Relaxed structures: TaV2W2Si10

The amount of Ge in TaV2W2Si10 was varied, by putting it in place of one Si atom (next to 5 Si, 4 V and 1 W) in cells of 30 and 15 atoms. In each cell the atoms and the lattice relaxed.

Ge substituting for Si (next to 5 Si, 4 V and 1 W) in TaV2W2Si10 (I4/mmm), 5% Ge, relaxed in r2SCAN:
30
Lattice="-3.1925 3.1925 0 -3.1925 -3.1925 0 1.5963 1.5963 19.6931" pbc="T T T"
Si -1.596 -1.596 1.411
Si -1.596 1.596 1.411
Si -3.193 0 2.721
Si 0 0 2.683
V -1.596 -1.596 3.971
V -1.596 1.596 3.971
Si -3.193 0 5.219
Ge 0 0 5.219
Si -1.596 -1.596 6.576
Si -1.596 1.596 6.576
W -3.193 0 7.899
W 0 0 7.924
Si -1.596 -1.596 9.202
Si -1.596 1.596 9.202
Si -3.193 0 10.526
Si 0 0 10.528
W -1.596 -1.596 11.816
W -1.596 1.596 11.816
Si -3.193 0 13.158
Si 0 0 13.159
Si -1.596 -1.596 14.47
Si -1.596 1.596 14.47
V -3.193 0 15.697
V 0 0 15.697
Si -1.596 -1.596 16.952
Si -1.596 1.596 16.953
Si -3.193 0 18.252
Si 0 0 18.252
Ta -1.596 -1.596 19.676
Ta -1.596 1.596 19.68

Ge substituting for Si (next to 5 Si, 4 V and 1 W) in TaV2W2Si10 (I4/mmm), 5% Ge, relaxed in PBEsol:
30
Lattice="-3.1824 3.1824 0 -3.1824 -3.1824 0 1.5912 1.5912 19.7154" pbc="T T T"
Si -1.591 -1.591 1.409
Si -1.591 1.591 1.409
Si -3.182 0 2.722
Si 0 0 2.685
V -1.591 -1.591 3.974
V -1.591 1.591 3.974
Si -3.182 0 5.222
Ge 0 0 5.221
Si -1.591 -1.591 6.576
Si -1.591 1.591 6.576
W -3.182 0 7.907
W 0 0 7.931
Si -1.591 -1.591 9.214
Si -1.591 1.591 9.214
Si -3.182 0 10.536
Si 0 0 10.537
W -1.591 -1.591 11.831
W -1.591 1.591 11.831
Si -3.182 0 13.179
Si 0 0 13.179
Si -1.591 -1.591 14.49
Si -1.591 1.591 14.491
V -3.182 0 15.717
V 0 0 15.717
Si -1.591 -1.591 16.974
Si -1.591 1.591 16.975
Si -3.182 0 18.277
Si 0 0 18.277
Ta -1.591 -1.591 19.699
Ta -1.591 1.591 19.702

Ge substituting for Si (next to 5 Si, 4 V and 1 W) in TaV2W2Si10 (I4/mmm), 5% Ge, relaxed in r2SCAN+SOC:
30
Lattice="-3.1922 3.1922 0 -3.1922 -3.1922 0 1.5961 1.5961 19.6874" pbc="T T T"
Si -1.596 -1.596 1.41
Si -1.596 1.596 1.41
Si -3.192 0 2.72
Si 0 0 2.682
V -1.596 -1.596 3.97
V -1.596 1.596 3.97
Si -3.192 0 5.217
Ge 0 0 5.217
Si -1.596 -1.596 6.573
Si -1.596 1.596 6.573
W -3.192 0 7.898
W 0 0 7.922
Si -1.596 -1.596 9.2
Si -1.596 1.596 9.2
Si -3.192 0 10.523
Si 0 0 10.525
W -1.596 -1.596 11.812
W -1.596 1.596 11.812
Si -3.192 0 13.156
Si 0 0 13.156
Si -1.596 -1.596 14.467
Si -1.596 1.596 14.467
V -3.192 0 15.693
V 0 0 15.692
Si -1.596 -1.596 16.948
Si -1.596 1.596 16.948
Si -3.192 0 18.247
Si 0 0 18.247
Ta -1.596 -1.596 19.67
Ta -1.596 1.596 19.674

Ge substituting for Si (next to 5 Si, 4 V and 1 W) in TaV2W2Si10 (I4/mmm), 5% Ge, relaxed in HSE06:
30
Lattice="-3.1853 3.1853 0 -3.1852 -3.1852 0 1.5926 1.5926 19.6717" pbc="T T T"
Si -1.593 -1.593 1.415
Si -1.593 1.593 1.415
Si -3.185 0 2.732
Si 0 0 2.694
V -1.593 -1.593 3.967
V -1.593 1.593 3.967
Si -3.185 0 5.206
Ge 0 0 5.209
Si -1.593 -1.593 6.566
Si -1.593 1.593 6.566
W -3.185 0 7.888
W 0 0 7.914
Si -1.593 -1.593 9.19
Si -1.593 1.593 9.19
Si -3.185 0 10.515
Si 0 0 10.517
W -1.593 -1.593 11.805
W -1.593 1.593 11.805
Si -3.185 0 13.144
Si 0 0 13.145
Si -1.593 -1.593 14.461
Si -1.593 1.593 14.461
V -3.185 0 15.68
V 0 0 15.68
Si -1.593 -1.593 16.923
Si -1.593 1.593 16.923
Si -3.185 0 18.227
Si 0 0 18.227
Ta -1.593 -1.593 19.656
Ta -1.593 1.593 19.659

Ge substituting for Si (next to 5 Si, 4 V and 1 W) in TaV2W2Si10 (I4/mmm), 10% Ge, relaxed in r2SCAN:
15
Lattice="0 -3.1978 0 -3.1978 0 0 1.5989 -1.5989 -19.7539" pbc="T T T"
Si 0 -3.198 -18.353
Si -1.599 -1.599 -17.077
V 0 -3.198 -15.797
Ge -1.599 -1.599 -14.522
Si 0 -3.198 -13.114
W -1.599 -1.599 -11.79
Si 0 -3.198 -10.5
Si -1.599 -1.599 -9.178
W 0 -3.198 -7.89
Si -1.599 -1.599 -6.55
Si 0 -3.198 -5.239
V -1.599 -1.599 -4.012
Si 0 -3.198 -2.756
Si -1.599 -1.599 -1.467
Ta 0 -3.198 -0.032

Ge substituting for Si (next to 5 Si, 4 V and 1 W) in TaV2W2Si10 (I4/mmm), 10% Ge, relaxed in PBEsol:
15
Lattice="0 -3.1879 0 -3.1879 0 0 1.594 -1.594 -19.7667" pbc="T T T"
Si 0 -3.188 -18.368
Si -1.594 -1.594 -17.087
V 0 -3.188 -15.808
Ge -1.594 -1.594 -14.535
Si 0 -3.188 -13.132
W -1.594 -1.594 -11.801
Si 0 -3.188 -10.508
Si -1.594 -1.594 -9.185
W 0 -3.188 -7.895
Si -1.594 -1.594 -6.55
Si 0 -3.188 -5.239
V -1.594 -1.594 -4.013
Si 0 -3.188 -2.755
Si -1.594 -1.594 -1.462
Ta 0 -3.188 -0.03

Ge substituting for Si (next to 5 Si, 4 V and 1 W) in TaV2W2Si10 (I4/mmm), 10% Ge, relaxed in r2SCAN+SOC:
15
Lattice="0 -3.1977 0 -3.1977 0 0 1.5988 -1.5988 -19.7485" pbc="T T T"
Si 0 -3.198 -18.349
Si -1.599 -1.599 -17.072
V 0 -3.198 -15.793
Ge -1.599 -1.599 -14.519
Si 0 -3.198 -13.112
W -1.599 -1.599 -11.787
Si 0 -3.198 -10.497
Si -1.599 -1.599 -9.175
W 0 -3.198 -7.889
Si -1.599 -1.599 -6.547
Si 0 -3.198 -5.237
V -1.599 -1.599 -4.011
Si 0 -3.198 -2.755
Si -1.599 -1.599 -1.465
Ta 0 -3.198 -0.032

Ge substituting for Si (next to 5 Si, 4 V and 1 W) in TaV2W2Si10 (I4/mmm), 10% Ge, relaxed in HSE06:
15
Lattice="0 -3.1902 0 -3.1902 0 0 1.5951 -1.5951 -19.7315" pbc="T T T"
Si 0 -3.19 -18.323
Si -1.595 -1.595 -17.043
V 0 -3.19 -15.778
Ge -1.595 -1.595 -14.508
Si 0 -3.19 -13.101
W -1.595 -1.595 -11.78
Si 0 -3.19 -10.491
Si -1.595 -1.595 -9.166
W 0 -3.19 -7.881
Si -1.595 -1.595 -6.544
Si 0 -3.19 -5.228
V -1.595 -1.595 -4.009
Si 0 -3.19 -2.765
Si -1.595 -1.595 -1.475
Ta 0 -3.19 -0.03
